Relaxed structures: C2/m MgV2O6(001) on R-3c Al2O3(01-12)

3 cells of MgV2O6(001) on 2 of Al2O3(01-12), with [130] along [20-2-1]; the film is strained by +2.8% and −1.7% in the plane and +0.7% along its normal. The learned potential PET-MAD placed the film on the substrate, for up to three pairs of terminations. DFT then relaxed up to 6 Å on each side of the interface, with the rest of the substrate held and the rest of the film rigid, and the same atoms of each slab alone.

The strained slab of C2/m MgV2O6(001) alone (9 Mg, 54 O and 18 V atoms), relaxed in r2SCAN+rVV10:
81
Lattice="4.7491 5.1145 0 -4.7491 5.1145 0 0 0 32" pbc="T T F"
O 1.361 1.54 7.03
O 1.362 4.949 7.03
O 1.361 8.359 7.03
V 1.118 3.244 7.708
V -3.631 4.949 7.708
V 1.118 6.654 7.708
O -0.426 3.244 8.214
O 4.323 4.949 8.214
O -0.426 6.654 8.214
O 2.074 3.245 9.084
O -2.675 4.949 9.084
O 2.074 6.654 9.084
Mg -1.608 3.244 9.86
Mg 3.141 4.949 9.86
Mg -1.608 6.654 9.86
O -0.464 1.538 10.58
O -0.464 4.948 10.58
O -0.464 8.357 10.58
O -2.725 3.25 11.559
O 2.024 4.955 11.559
O -2.725 6.66 11.559
V 0.419 1.538 11.996
V 0.419 4.948 11.996
V 0.419 8.358 11.996
O 0.176 3.244 12.602
O -4.573 4.949 12.602
O 0.176 6.654 12.602
O -1.342 1.556 13.283
O -1.342 4.965 13.283
O -1.342 8.375 13.283
V -1.593 3.262 13.877
V 3.156 4.967 13.877
V -1.593 6.671 13.877
O 1.551 4.89 14.303
O -3.199 6.595 14.303
O 1.551 8.3 14.303
O -0.741 3.298 15.322
O 4.008 5.003 15.322
O -0.741 6.707 15.322
Mg 0.425 1.546 16.003
Mg 0.425 4.956 16.003
Mg 0.425 8.366 16.003
O 1.587 3.205 16.679
O -3.162 4.91 16.679
O 1.587 6.614 16.679
O -0.701 1.612 17.701
O -0.701 5.021 17.701
O -0.701 8.431 17.701
V 2.442 3.241 18.124
V -2.307 4.945 18.124
V 2.442 6.65 18.124
O -2.556 3.244 18.72
O 2.193 4.949 18.72
O -2.556 6.654 18.72
O 0.675 3.26 19.4
O -4.074 4.965 19.4
O 0.675 6.67 19.4
V 0.434 1.556 20.005
V 0.434 4.965 20.005
V 0.434 8.375 20.005
O -1.17 1.55 20.446
O -1.169 4.959 20.446
O -1.17 8.369 20.446
O 1.311 1.556 21.421
O 1.311 4.966 21.421
O 1.311 8.375 21.421
Mg 2.454 3.258 22.147
Mg -2.295 4.963 22.147
Mg 2.454 6.667 22.147
O -1.246 3.257 22.933
O 3.503 4.962 22.933
O -1.246 6.667 22.933
O 1.267 3.259 23.781
O -3.482 4.964 23.781
O 1.267 6.669 23.781
V -0.273 3.259 24.297
V 4.476 4.964 24.297
V -0.273 6.669 24.297
O -0.506 1.557 24.98
O -0.506 4.967 24.98
O -0.506 8.376 24.98
